Relaxed surfaces of LiTlBr4 (I-4)

Miller indices refer to the conventional cell with roughly a = 5.8 Å, c = 11.4 Å. A slab's termination, or an adsorbate's site, needn't be the most stable one. Unless it was free, the lattice is the bulk crystal's, which may come from another functional.

A (100) slab (20 Br, 5 Li and 5 Tl atoms), relaxed in r2SCAN+rVV10:
30
Lattice="5.7233 0 0 0 11.4842 0 0 0 28.9498" pbc="T T F"
Br 1.577 9.855 7.094
Br 4.352 1.477 7.211
Tl 0.156 11.304 8.575
Li 3.277 2.446 9.184
Br 1.433 7.326 10.042
Br 4.418 4.441 10.072
Br 4.205 10.06 10.161
Br 1.307 1.505 10.259
Tl 2.844 5.832 11.626
Li 5.706 8.681 11.592
Br 4.256 1.564 12.936
Br 1.315 4.273 13.033
Br 1.552 10.044 13.022
Br 4.335 7.283 13.182
Tl 0 0.053 14.475
Li 2.862 2.94 14.475
Br 1.388 7.283 15.768
Br 4.409 4.273 15.917
Br 4.172 10.044 15.928
Br 1.467 1.564 16.014
Tl 2.879 5.832 17.324
Li 0.017 8.681 17.358
Br 4.416 1.505 18.691
Br 1.519 10.06 18.789
Br 1.305 4.441 18.878
Br 4.29 7.326 18.908
Li 2.446 2.446 19.765
Tl 5.567 11.304 20.375
Br 1.371 1.477 21.739
Br 4.147 9.855 21.856

A (112) slab (20 Br, 5 Li and 5 Tl atoms), relaxed in r2SCAN+rVV10 with the first 12 atoms held:
30
Lattice="7.0249 0 0 0 8.0939 0 0 0 31.1496" pbc="T T F"
Br 5.871 6.174 13.816
Br 5.793 1.92 13.927
Br 2.479 3.979 13.857
Br 2.36 0.068 14.026
Tl 0.031 4.047 14.733
Li 3.543 6.07 14.733
Br 3.54 2.127 17.124
Br 3.462 5.967 17.235
Br 0.148 8.026 17.165
Br 0.029 4.115 17.334
Tl 4.724 0 18.041
Li 1.212 2.023 18.041
Br 3.494 1.78 7.169
Br 0.098 3.916 7.188
Br 3.59 6.084 7.25
Tl 4.657 3.828 8.087
Li 1.343 5.779 8.192
Br 1.184 2.107 10.449
Br 1.056 6.024 10.627
Br 4.849 8.013 10.585
Br 4.724 4.089 10.688
Tl 2.4 0.027 11.424
Li 5.905 2.028 11.434
Br 1.264 6.087 20.406
Br 1.142 1.863 20.534
Br 4.839 3.834 20.556
Br 4.714 8.065 20.652
Li 5.935 5.96 21.044
Tl 2.383 3.958 21.475
Br 2.288 4.128 23.995

A (213) slab (24 Br, 6 Li and 6 Tl atoms), relaxed in r2SCAN+rVV10 with the first 15 atoms held:
36
Lattice="7.0249 0 0 2.3314 12.5835 0 0 0 28.9027" pbc="T T F"
Br 4.81 6.235 11.93
Br 8.203 8.363 12.467
Tl 2.362 6.07 12.793
Br 4.692 10.226 13.192
Li 5.875 8.022 13.325
Br 8.125 12.04 13.583
Br 2.479 1.461 14.057
Br 5.871 3.589 14.594
Tl 7.056 1.296 14.921
Br 2.36 5.452 15.32
Li 3.543 3.248 15.452
Br 5.793 7.265 15.711
Br 2.479 9.27 16.185
Br 5.871 11.398 16.722
Tl 7.056 9.105 17.048
Br 3.392 1.057 7.103
Br 7.069 3.128 7.597
Br 3.555 5.221 8.292
Tl 4.61 2.805 8.444
Li 1.305 4.628 9.06
Br 3.462 8.955 9.23
Br 7.136 10.892 9.876
Br 1.191 0.527 10.428
Tl 4.624 10.748 10.589
Br 4.732 2.397 11.039
Li 5.85 0.173 11.138
Br 1.025 4.249 11.501
Li 3.514 11.162 17.31
Br 7.013 0.685 17.485
Br 3.441 2.521 17.864
Br 7.157 4.478 18.362
Br 3.598 6.655 18.907
Tl 4.711 4.288 19.289
Li 1.225 6.378 19.434
Br 7.123 8.587 19.615
Br 4.663 3.765 21.767

A (123) slab (24 Br, 6 Li and 6 Tl atoms), relaxed in r2SCAN+rVV10 with the first 16 atoms held:
36
Lattice="7.0249 0 0 -2.3314 12.5835 0 0 0 28.974" pbc="T T F"
Tl 4.724 11.288 11.819
Br 1.293 0.968 12.038
Li 1.212 9.335 12.351
Br 2.276 11.583 12.646
Br -1.117 9.477 13.263
Br 2.395 7.504 13.583
Tl 4.724 3.478 13.947
Br -1.038 5.742 14.166
Li 1.212 1.526 14.478
Br 2.276 3.774 14.774
Br 5.908 1.668 15.391
Br 0.063 12.278 15.711
Tl 2.393 8.253 16.074
Br 3.655 10.516 16.294
Li -1.12 6.3 16.606
Br -0.055 8.548 16.902
Br 0.102 5.599 7.243
Br 4.713 10.686 9.357
Tl 0.061 6.557 9.58
Br 1.354 8.781 9.922
Li 3.543 4.665 10.415
Br 4.639 6.849 10.489
Br 1.22 4.773 11.172
Br 4.753 2.743 11.458
Br 3.618 6.551 17.629
Br 0.069 4.507 17.904
Tl 2.393 0.527 18.144
Br 3.743 2.739 18.397
Li 3.428 11.242 18.605
Br -0.001 0.711 19.165
Br 1.227 11.349 19.712
Tl 0.158 5.497 20.31
Li 3.46 3.643 20.671
Br 1.305 7.714 20.708
Br 4.738 5.641 21.263
Br 1.258 3.55 21.728

A (110) slab (32 Br, 8 Li and 8 Tl atoms), relaxed in r2SCAN+rVV10 with the first 18 atoms held:
48
Lattice="7.0249 0 0 4.7242 13.2318 0 0 0 30.7941" pbc="T T F"
Br 7.142 2.432 13.306
Br 9.504 9.048 13.306
Tl 4.694 3.308 13.374
Br 4.692 5.908 13.441
Tl 7.056 9.924 13.374
Br 7.054 12.524 13.441
Br 8.125 5.809 15.294
Br 10.487 12.425 15.294
Li 1.181 3.308 15.397
Li 3.543 9.924 15.397
Br 3.509 2.39 15.5
Br 5.871 9.006 15.5
Tl 0 0 17.421
Br 4.81 5.74 17.353
Tl 2.362 6.616 17.421
Br 7.172 12.356 17.353
Br 7.023 2.6 17.488
Br 9.385 9.216 17.488
Br 8.154 5.399 7.142
Br 11.078 11.548 7.728
Br 7.041 2.569 9.195
Br 4.827 5.759 9.173
Tl 2.267 6.301 9.205
Br 8.936 8.904 9.232
Tl 0.344 0.096 9.306
Br 7.512 12.376 9.37
Li 3.835 10.248 9.94
Br 3.461 2.451 11.264
Li 5.893 6.425 11.3
Br 5.767 8.98 11.26
Br 8.232 5.613 11.51
Br 10.827 12.292 11.507
Li 8.49 13.214 11.467
Br 3.248 2.479 19.235
Br 5.9 9.163 19.355
Li 5.843 6.73 19.456
Br 10.535 12.241 19.476
Li 8.193 13.145 19.493
Br 8.236 5.77 19.641
Br 9.629 9.216 21.427
Tl 4.146 3.216 21.528
Tl 7.179 9.883 21.588
Br 7.018 12.552 21.566
Br 5.293 5.631 21.705
Li 7.428 4.109 21.751
Br 6.274 1.854 22.046
Br 2.311 3.572 23.304
Br 5.844 8.965 23.54

A (121) slab (20 Br, 5 Li and 5 Tl atoms), relaxed in r2SCAN+rVV10 with the first 12 atoms held:
30
Lattice="7.0249 0 0 -0.0307 10.7173 0 0 0 28.2894" pbc="T T F"
Br 2.448 3.842 11.578
Tl 0 3.056 11.972
Br 1.069 7.592 12.196
Br -0.002 0.674 13.017
Br 5.841 4.709 13.595
Li 3.512 3.82 13.846
Br 4.78 8.433 14.077
Tl 2.331 7.648 14.47
Br 3.431 1.465 14.695
Br 2.329 5.265 15.515
Br 1.147 9.3 16.093
Li 5.844 8.412 16.344
Br 3.139 6.911 7.765
Br 6.588 9.598 8.863
Li 3.99 5.011 9.476
Tl 4.253 8.583 9.456
Br 5.844 3.125 9.622
Br 2.984 10.689 10.281
Br 4.843 6.66 11.088
Li 0.737 9.853 11.147
Br 0.121 2.324 16.485
Tl 4.702 1.614 17.02
Br 5.601 6.12 17.25
Br 4.706 9.919 17.994
Li 1.138 4.175 18.096
Br 3.385 3.077 18.67
Br 2.022 6.64 19.032
Tl 6.568 6.341 19.773
Br 6.799 3.776 20.241
Br 5.287 7.888 21.251

A (101) slab (12 Br, 3 Li and 3 Tl atoms), relaxed in r2SCAN+rVV10 with the first 6 atoms held:
18
Lattice="5.7233 0 0 -2.8616 6.4157 0 0 0 28.6715" pbc="T T F"
Br 4.413 0.62 12.322
Br 1.406 3.341 13.572
Tl 2.862 1.31 14.293
Br -1.552 5.737 14.928
Li 0 3.88 15.573
Br 4.317 1.957 16.349
Br -1.29 3.138 7.166
Br 1.526 5.941 8.482
Tl 2.934 3.822 9.071
Br 1.351 1.934 9.954
Li -0.028 6.388 10.349
Br -1.44 4.553 11.25
Br 1.558 4.458 17.504
Br 1.421 0.874 18.619
Tl -0.13 5.148 19.31
Li -0.424 1.21 20.168
Br 4.048 3.311 20.31
Br 1.259 5.91 21.436

A (102) slab (24 Br, 6 Li and 6 Tl atoms), relaxed in r2SCAN+rVV10 with the first 23 atoms held:
36
Lattice="5.7233 0 0 0 16.2145 0 0 0 28.7769" pbc="T T F"
Br 1.406 0.162 11.272
Br 1.552 4.061 11.254
Li 2.862 10.167 11.314
Br 1.31 12.133 11.289
Tl 2.862 14.221 11.314
Br 1.456 8.098 11.443
Li 0 0.04 13.341
Br 4.172 2.006 13.316
Tl 0 4.094 13.341
Br 4.267 6.249 13.299
Br 4.413 10.148 13.28
Br 4.317 14.185 13.47
Br 1.552 0.021 15.307
Br 1.31 8.093 15.343
Br 1.406 12.336 15.325
Li 2.862 6.127 15.368
Tl 2.862 10.181 15.368
Br 1.456 4.058 15.496
Br 4.413 6.108 17.334
Tl 0 0.053 17.395
Li 0 12.214 17.395
Br 4.172 14.18 17.369
Br 4.317 10.145 17.523
Br 1.777 8.636 7.096
Tl 0.156 8.588 9.01
Br 4.417 6.401 9.083
Br 4.291 14.309 9.218
Br 4.341 10.621 9.343
Li 0.115 6.075 11.002
Br 4.273 2.198 17.417
Br 1.351 4.1 19.265
Li 2.722 2.141 19.357
Br 1.358 8.309 19.384
Tl 2.898 6.284 19.509
Br 1.441 16.18 19.583
Br 4.314 5.829 21.559
